Relaxed structures: P6/mmm LaCu2(0001) on Fm-3m CoSi2(111)

3 cells of LaCu2(0001) on 4 of CoSi2(111), with [01-10] along [10-1]; the film is strained by +1.2% and +1.2% in the plane and −1.8% along its normal. The learned potential PET-MAD placed the film on the substrate, for up to three pairs of terminations. DFT then relaxed up to 6 Å on each side of the interface, with the rest of the substrate held and the rest of the film rigid, and the same atoms of each slab alone.

The interface (16 Co, 18 Cu, 9 La and 32 Si atoms), relaxed in r2SCAN+rVV10:
75
Lattice="7.5065 0 0 -3.7533 6.5009 0 0 0 34.56" pbc="T T F"
Si -0.005 2.168 6.88
Si 3.748 2.168 6.88
Si -1.882 5.418 6.88
Si 1.871 5.418 6.88
Co 1.873 3.248 7.497
Co 5.626 3.248 7.497
Co -0.004 6.499 7.497
Co 3.749 6.499 7.497
Si 1.873 1.083 8.274
Si 5.626 1.083 8.274
Si -0.004 4.333 8.274
Si 3.749 4.333 8.274
Si 3.75 0.002 9.798
Si 7.504 0.002 9.798
Si 1.874 3.252 9.798
Si 5.627 3.252 9.798
Co 1.87 1.084 10.57
Co 5.623 1.084 10.57
Co -0.007 4.334 10.57
Co 3.747 4.334 10.57
Si -0.003 2.168 11.337
Si 3.75 2.168 11.337
Si -1.88 5.418 11.337
Si 1.873 5.418 11.337
Si 1.881 1.08 12.863
Si 5.638 1.081 12.864
Si 0.004 4.331 12.863
Si 3.767 4.335 12.872
Co 0.011 2.168 13.632
Co 3.754 2.152 13.627
Co 1.869 5.417 13.627
Co -1.851 5.427 13.653
Si 3.759 0.001 14.437
Si 1.88 3.25 14.389
Si -1.872 3.253 14.374
Si -3.747 6.499 14.374
Si 3.752 2.141 15.854
Si 0.003 2.169 15.891
Si -1.833 5.442 15.932
Si 1.853 5.427 15.853
Co 5.61 3.248 16.659
Co 1.896 3.261 16.703
Co 3.74 6.482 16.66
Co 3.788 0.019 16.855
Si 3.789 4.353 17.251
Si 1.813 1.107 17.374
Si 5.69 1.119 17.43
Si -0.012 4.268 17.374
Cu 3.773 2.295 18.367
Cu 1.997 5.37 18.366
Cu -0.003 0.684 18.991
Cu -1.285 2.902 18.995
Cu 2.424 0.573 19.512
Cu -0.166 5.056 19.517
La 1.323 2.926 20.527
La 4.553 4.792 20.465
La 5.096 0.766 20.754
Cu 2.405 0.613 22.188
Cu -0.128 5.011 22.202
Cu -0.024 0.673 22.439
Cu -1.298 2.876 22.446
Cu 3.655 2.799 22.577
Cu 2.39 4.998 22.58
La 4.916 0.654 24.332
La 1.163 2.821 24.332
La -2.591 4.988 24.332
Cu -0.077 0.658 26.251
Cu 2.424 0.658 26.255
Cu -1.329 2.825 26.255
Cu 3.676 2.825 26.251
Cu -0.077 4.992 26.251
Cu 2.424 4.992 26.255
La 4.925 0.657 27.854
La 1.172 2.824 27.854
La -2.581 4.99 27.854

The strained slab of P6/mmm LaCu2(0001) alone (18 Cu and 9 La atoms), relaxed in r2SCAN+rVV10:
27
Lattice="7.5065 0 0 -3.7533 6.5009 0 0 0 22.4" pbc="T T F"
Cu -0.045 0.68 6.658
Cu 2.457 0.68 6.657
Cu -1.296 2.847 6.656
Cu 3.708 2.847 6.657
Cu -0.045 5.014 6.656
Cu 2.457 5.014 6.658
La 4.958 0.679 8.385
La 1.206 2.846 8.385
La -2.547 5.012 8.385
Cu -0.049 0.678 10.304
Cu 2.451 0.674 10.305
Cu -1.302 2.841 10.305
Cu 3.705 2.845 10.305
Cu -0.048 5.012 10.306
Cu 2.452 5.008 10.304
La 4.95 0.672 12.169
La 1.196 2.839 12.169
La -2.557 5.006 12.169
Cu -0.043 0.675 14.088
Cu 2.458 0.676 14.091
Cu -1.296 2.843 14.091
Cu 3.71 2.842 14.088
Cu -0.043 5.009 14.088
Cu 2.458 5.01 14.091
La 4.959 0.674 15.691
La 1.206 2.841 15.691
La -2.548 5.008 15.691

The interface (16 Co, 18 Cu, 9 La and 32 Si atoms), relaxed in r2SCAN+rVV10:
75
Lattice="7.5065 0 0 -3.7533 6.5009 0 0 0 35.84" pbc="T T F"
Si -0.005 2.168 6.94
Si 3.748 2.168 6.94
Si -1.882 5.418 6.94
Si 1.871 5.418 6.94
Co 1.873 3.248 7.557
Co 5.626 3.248 7.557
Co -0.004 6.499 7.557
Co 3.749 6.499 7.557
Si 1.873 1.083 8.334
Si 5.626 1.083 8.334
Si -0.004 4.333 8.334
Si 3.749 4.333 8.334
Si 3.75 0.002 9.857
Si 7.504 0.002 9.857
Si 1.874 3.252 9.857
Si 5.627 3.252 9.857
Co 1.87 1.084 10.63
Co 5.623 1.084 10.63
Co -0.007 4.334 10.63
Co 3.747 4.334 10.63
Si -0.003 2.168 11.397
Si 3.75 2.168 11.397
Si -1.88 5.418 11.397
Si 1.873 5.418 11.397
Si 1.889 1.08 12.929
Si 5.631 1.081 12.93
Si 0.009 4.327 12.931
Si 3.761 4.322 12.929
Co 0.006 2.165 13.685
Co 3.759 2.162 13.708
Co -1.866 5.409 13.685
Co 1.88 5.41 13.685
Si -3.748 6.496 14.412
Si 1.882 3.245 14.465
Si 5.633 3.244 14.467
Si 0.005 6.498 14.466
Si 0.003 2.124 15.957
Si 3.757 2.162 15.991
Si -1.906 5.432 15.957
Si 1.914 5.432 15.958
Co -3.748 6.495 16.721
Co 3.757 0.002 16.781
Co 1.882 3.244 16.779
Co 5.627 3.242 16.782
Si -0.001 4.331 17.086
Si 1.846 1.065 17.446
Si 3.75 4.368 17.448
Si 5.669 1.057 17.452
La 3.767 2.16 19.56
La -3.733 6.494 19.794
La 0.033 4.323 19.927
Cu 2.53 0.009 21.659
Cu 5.024 0.009 21.656
Cu -1.237 2.166 21.657
Cu 1.284 2.165 21.663
Cu -2.484 4.325 21.658
Cu 2.532 4.326 21.663
La 3.78 2.173 23.538
La 0.024 0.007 23.553
La 0.017 4.346 23.578
Cu 2.527 0.011 25.41
Cu 5.029 0.011 25.413
Cu -1.226 2.178 25.41
Cu 1.276 2.178 25.413
Cu -2.478 4.345 25.413
Cu 2.527 4.345 25.41
La 0.032 0.013 27.302
La 3.785 2.18 27.302
La 0.032 4.347 27.302
Cu 2.535 0.018 28.998
Cu 5.036 0.017 28.999
Cu -1.218 2.185 28.998
Cu 1.282 2.184 28.999
Cu -2.471 4.351 28.999
Cu 2.535 4.352 28.998

The strained slab of P6/mmm LaCu2(0001) alone (18 Cu and 9 La atoms), relaxed in r2SCAN+rVV10:
27
Lattice="7.5065 0 0 -3.7533 6.5009 0 0 0 22.4" pbc="T T F"
La 0.027 0.015 6.657
La 3.78 2.182 6.657
La 0.027 4.349 6.657
Cu 2.53 0.015 8.29
Cu 5.032 0.015 8.289
Cu -1.223 2.183 8.29
Cu 1.278 2.182 8.289
Cu -2.475 4.349 8.289
Cu 2.53 4.349 8.29
La 0.026 0.015 10.22
La 3.779 2.182 10.22
La 0.026 4.349 10.22
Cu 2.532 0.019 12.09
Cu 5.033 0.019 12.093
Cu -1.222 2.186 12.09
Cu 1.28 2.186 12.093
Cu -2.474 4.353 12.093
Cu 2.532 4.353 12.09
La 0.036 0.021 13.982
La 3.79 2.188 13.982
La 0.036 4.355 13.982
Cu 2.54 0.026 15.678
Cu 5.04 0.025 15.679
Cu -1.214 2.193 15.678
Cu 1.287 2.192 15.679
Cu -2.467 4.359 15.679
Cu 2.539 4.36 15.678
